Relaxed structures: CsZn4BiAs2

A uniaxial stress strained CsZn4BiAs2 along [001]. Positive strain is tensile. Indices refer to the conventional cell of the ordered crystal (P4/mmm). The atoms and the rest of the lattice relaxed, so that the only stress is the imposed one.

CsZn4BiAs2 (P4/mmm), relaxed in HISS (our DFT code):
{"group": "P4/mmm", "cell": {"a": 4.278, "c": 11.133}, "sites": [["As", "2h", 0.5, 0.5, 0.2116], ["Bi", "1b", 0, 0, 0.5], ["Cs", "1a", 0, 0, 0], ["Zn", "4i", 0, 0.5, 0.3307]]}

CsZn4BiAs2 (P4/mmm), -2% uniaxial strain along [001], relaxed in r2SCAN (our DFT code):
{"group": "P4/mmm", "cell": {"a": 4.284, "c": 10.932}, "sites": [["As", "2h", 0.5, 0.5, 0.2074], ["Bi", "1b", 0, 0, 0.5], ["Cs", "1a", 0, 0, 0], ["Zn", "4i", 0, 0.5, 0.3284]]}

CsZn4BiAs2 (P4/mmm), -2% uniaxial strain along [001], relaxed in PBEsol (our DFT code):
{"group": "P4/mmm", "cell": {"a": 4.218, "c": 10.863}, "sites": [["As", "2h", 0.5, 0.5, 0.2003], ["Bi", "1b", 0, 0, 0.5], ["Cs", "1a", 0, 0, 0], ["Zn", "4i", 0, 0.5, 0.3242]]}

CsZn4BiAs2 (P4/mmm), -2% uniaxial strain along [001], relaxed in HSE06 (our DFT code):
{"group": "P4/mmm", "cell": {"a": 4.319, "c": 10.964}, "sites": [["As", "2h", 0.5, 0.5, 0.2079], ["Bi", "1b", 0, 0, 0.5], ["Cs", "1a", 0, 0, 0], ["Zn", "4i", 0, 0.5, 0.329]]}

CsZn4BiAs2 (P4/mmm), -2% uniaxial strain along [001], relaxed in HISS (our DFT code):
{"group": "P4/mmm", "cell": {"a": 4.292, "c": 10.91}, "sites": [["As", "2h", 0.5, 0.5, 0.2086], ["Bi", "1b", 0, 0, 0.5], ["Cs", "1a", 0, 0, 0], ["Zn", "4i", 0, 0.5, 0.329]]}

CsZn4BiAs2 (P4/mmm), -1% uniaxial strain along [001], relaxed in r2SCAN (our DFT code):
{"group": "P4/mmm", "cell": {"a": 4.275, "c": 11.044}, "sites": [["As", "2h", 0.5, 0.5, 0.2088], ["Bi", "1b", 0, 0, 0.5], ["Cs", "1a", 0, 0, 0], ["Zn", "4i", 0, 0.5, 0.3292]]}

CsZn4BiAs2 (P4/mmm), -1% uniaxial strain along [001], relaxed in PBEsol (our DFT code):
{"group": "P4/mmm", "cell": {"a": 4.206, "c": 10.974}, "sites": [["As", "2h", 0.5, 0.5, 0.2014], ["Bi", "1b", 0, 0, 0.5], ["Cs", "1a", 0, 0, 0], ["Zn", "4i", 0, 0.5, 0.3245]]}

CsZn4BiAs2 (P4/mmm), -1% uniaxial strain along [001], relaxed in HSE06 (our DFT code):
{"group": "P4/mmm", "cell": {"a": 4.311, "c": 11.076}, "sites": [["As", "2h", 0.5, 0.5, 0.2094], ["Bi", "1b", 0, 0, 0.5], ["Cs", "1a", 0, 0, 0], ["Zn", "4i", 0, 0.5, 0.3298]]}

CsZn4BiAs2 (P4/mmm), -1% uniaxial strain along [001], relaxed in HISS (our DFT code):
{"group": "P4/mmm", "cell": {"a": 4.285, "c": 11.021}, "sites": [["As", "2h", 0.5, 0.5, 0.2101], ["Bi", "1b", 0, 0, 0.5], ["Cs", "1a", 0, 0, 0], ["Zn", "4i", 0, 0.5, 0.3298]]}

CsZn4BiAs2 (P4/mmm), +1% uniaxial strain along [001], relaxed in r2SCAN (our DFT code):
{"group": "P4/mmm", "cell": {"a": 4.259, "c": 11.267}, "sites": [["As", "2h", 0.5, 0.5, 0.2116], ["Bi", "1b", 0, 0, 0.5], ["Cs", "1a", 0, 0, 0], ["Zn", "4i", 0, 0.5, 0.3307]]}

CsZn4BiAs2 (P4/mmm), +1% uniaxial strain along [001], relaxed in PBEsol (our DFT code):
{"group": "P4/mmm", "cell": {"a": 4.186, "c": 11.195}, "sites": [["As", "2h", 0.5, 0.5, 0.204], ["Bi", "1b", 0, 0, 0.5], ["Cs", "1a", 0, 0, 0], ["Zn", "4i", 0, 0.5, 0.3256]]}

CsZn4BiAs2 (P4/mmm), +1% uniaxial strain along [001], relaxed in HSE06 (our DFT code):
{"group": "P4/mmm", "cell": {"a": 4.297, "c": 11.3}, "sites": [["As", "2h", 0.5, 0.5, 0.2125], ["Bi", "1b", 0, 0, 0.5], ["Cs", "1a", 0, 0, 0], ["Zn", "4i", 0, 0.5, 0.3315]]}

CsZn4BiAs2 (P4/mmm), +1% uniaxial strain along [001], relaxed in HISS (our DFT code):
{"group": "P4/mmm", "cell": {"a": 4.272, "c": 11.244}, "sites": [["As", "2h", 0.5, 0.5, 0.2132], ["Bi", "1b", 0, 0, 0.5], ["Cs", "1a", 0, 0, 0], ["Zn", "4i", 0, 0.5, 0.3315]]}

CsZn4BiAs2 (P4/mmm), +2% uniaxial strain along [001], relaxed in r2SCAN (our DFT code):
{"group": "P4/mmm", "cell": {"a": 4.251, "c": 11.379}, "sites": [["As", "2h", 0.5, 0.5, 0.2129], ["Bi", "1b", 0, 0, 0.5], ["Cs", "1a", 0, 0, 0], ["Zn", "4i", 0, 0.5, 0.3313]]}

CsZn4BiAs2 (P4/mmm), +2% uniaxial strain along [001], relaxed in PBEsol (our DFT code):
{"group": "P4/mmm", "cell": {"a": 4.177, "c": 11.306}, "sites": [["As", "2h", 0.5, 0.5, 0.2052], ["Bi", "1b", 0, 0, 0.5], ["Cs", "1a", 0, 0, 0], ["Zn", "4i", 0, 0.5, 0.3262]]}

CsZn4BiAs2 (P4/mmm), +2% uniaxial strain along [001], relaxed in HSE06 (our DFT code):
{"group": "P4/mmm", "cell": {"a": 4.291, "c": 11.412}, "sites": [["As", "2h", 0.5, 0.5, 0.2141], ["Bi", "1b", 0, 0, 0.5], ["Cs", "1a", 0, 0, 0], ["Zn", "4i", 0, 0.5, 0.3324]]}

CsZn4BiAs2 (P4/mmm), +2% uniaxial strain along [001], relaxed in HISS (our DFT code):
{"group": "P4/mmm", "cell": {"a": 4.266, "c": 11.355}, "sites": [["As", "2h", 0.5, 0.5, 0.2149], ["Bi", "1b", 0, 0, 0.5], ["Cs", "1a", 0, 0, 0], ["Zn", "4i", 0, 0.5, 0.3324]]}

CsZn4BiAs2 (P4/mmm), +2% uniaxial strain along [001], relaxed in LDA (CP2K):
{"group": "P4/mmm", "cell": {"a": 4.129, "c": 11.13}, "sites": [["As", "2h", 0.5, 0.5, 0.201], ["Bi", "1b", 0, 0, 0.5], ["Cs", "1a", 0, 0, 0], ["Zn", "4i", 0, 0.5, 0.3243]]}

CsZn4BiAs2 (P4/mmm), +2% uniaxial strain along [001], other dimensions held, relaxed in r2SCAN (our DFT code):
{"group": "P4/mmm", "cell": {"a": 4.267, "c": 11.379}, "sites": [["As", "2h", 0.5, 0.5, 0.2138], ["Bi", "1b", 0, 0, 0.5], ["Cs", "1a", 0, 0, 0], ["Zn", "4i", 0, 0.5, 0.3318]]}

CsZn4BiAs2 (P4/mmm), +2% uniaxial strain along [001], other dimensions held, relaxed in PBEsol (our DFT code):
{"group": "P4/mmm", "cell": {"a": 4.196, "c": 11.306}, "sites": [["As", "2h", 0.5, 0.5, 0.2064], ["Bi", "1b", 0, 0, 0.5], ["Cs", "1a", 0, 0, 0], ["Zn", "4i", 0, 0.5, 0.3269]]}

CsZn4BiAs2 (P4/mmm), +2% uniaxial strain along [001], other dimensions held, relaxed in HSE06 (our DFT code):
{"group": "P4/mmm", "cell": {"a": 4.304, "c": 11.412}, "sites": [["As", "2h", 0.5, 0.5, 0.2147], ["Bi", "1b", 0, 0, 0.5], ["Cs", "1a", 0, 0, 0], ["Zn", "4i", 0, 0.5, 0.3326]]}

CsZn4BiAs2 (P4/mmm), +2% uniaxial strain along [001], other dimensions held, relaxed in HISS (our DFT code):
{"group": "P4/mmm", "cell": {"a": 4.278, "c": 11.355}, "sites": [["As", "2h", 0.5, 0.5, 0.2154], ["Bi", "1b", 0, 0, 0.5], ["Cs", "1a", 0, 0, 0], ["Zn", "4i", 0, 0.5, 0.3327]]}
